Relaxed surfaces of LiAg4F5 (I4)

Miller indices refer to the conventional cell with roughly a = 7.5 Å, c = 4.9 Å. A slab's termination, or an adsorbate's site, needn't be the most stable one. Unless it was free, the lattice is the bulk crystal's, which may come from another functional.

A (001) slab (20 Ag, 25 F and 5 Li atoms), relaxed in r2SCAN+rVV10 with the first 10 atoms held:
50
Lattice="7.3871 0 0 0 7.3871 0 0 0 23.7162" pbc="T T F"
F 0 0 11.737
F 4.731 2.028 11.845
F 2.028 2.656 11.845
F 5.359 4.731 11.845
F 2.656 5.359 11.845
Ag 2.358 0.322 11.872
Ag 7.065 2.358 11.872
Ag 0.322 5.029 11.872
Ag 5.029 7.065 11.872
Li 3.694 3.694 11.979
F 4.827 1.957 7.158
F 1.957 2.56 7.158
F 5.43 4.827 7.158
F 2.56 5.43 7.158
Ag 2.357 0.313 7.333
Ag 7.074 2.357 7.333
Li 3.694 3.694 7.324
Ag 0.313 5.03 7.333
Ag 5.03 7.074 7.333
F 0 0 7.483
F 3.694 3.694 9.303
Li 0 0 9.57
F 1.689 1.069 9.619
Ag 4.024 1.34 9.557
F 6.318 1.689 9.619
Ag 1.34 3.363 9.557
Ag 6.047 4.024 9.557
F 1.069 5.698 9.619
Ag 3.363 6.047 9.557
F 5.698 6.318 9.619
F 1.652 1.075 14.103
Ag 4.017 1.33 14.132
F 6.312 1.652 14.103
Ag 1.33 3.37 14.132
Ag 6.057 4.017 14.132
F 1.075 5.735 14.103
Ag 3.37 6.057 14.132
F 5.735 6.312 14.103
Li 0 0 14.216
F 3.694 3.694 14.26
F 0 0 16.269
Ag 2.361 0.33 16.357
Ag 7.057 2.361 16.357
Li 3.694 3.694 16.351
Ag 0.33 5.026 16.357
Ag 5.026 7.057 16.357
F 4.794 1.954 16.52
F 1.954 2.593 16.52
F 5.433 4.794 16.52
F 2.593 5.433 16.52

A (101) slab (12 Ag, 15 F and 3 Li atoms), relaxed in r2SCAN+rVV10 with the first 10 atoms held:
30
Lattice="5.6948 0 0 0.9037 5.6226 0 0 0 25.3409" pbc="T T F"
Li 4.824 4.111 11.066
F 0.936 3.462 11.495
Ag 2.643 1.828 11.673
F 4.381 0.244 11.824
Ag 2.224 4.994 12.739
F 4.017 3.423 12.793
Ag 5.702 1.76 13.076
F 2.663 0.906 13.946
Ag 5.283 4.926 14.142
F 1.317 3.31 14.275
F 3.107 5.374 7.346
Li 0.563 0.465 7.352
F 0.406 2.239 7.574
Ag 4.238 3.538 7.942
F 6.05 5.22 8.509
Ag 3.213 0.99 8.965
Ag 1.629 3.255 9.186
F 4.642 2.428 10.031
F 3.176 4.724 10.184
Ag 0.532 0.738 10.34
Li 2.981 2.534 14.996
F 4.826 1.852 15.319
Ag 0.795 0.197 15.667
F 3.511 4.32 15.653
F 2.193 1.831 16.583
Ag 5.974 3.288 16.711
Ag 3.832 0.145 17.025
F 1.62 4.698 17.819
Ag 3.316 3.409 18.052
F 4.72 1.818 18.203
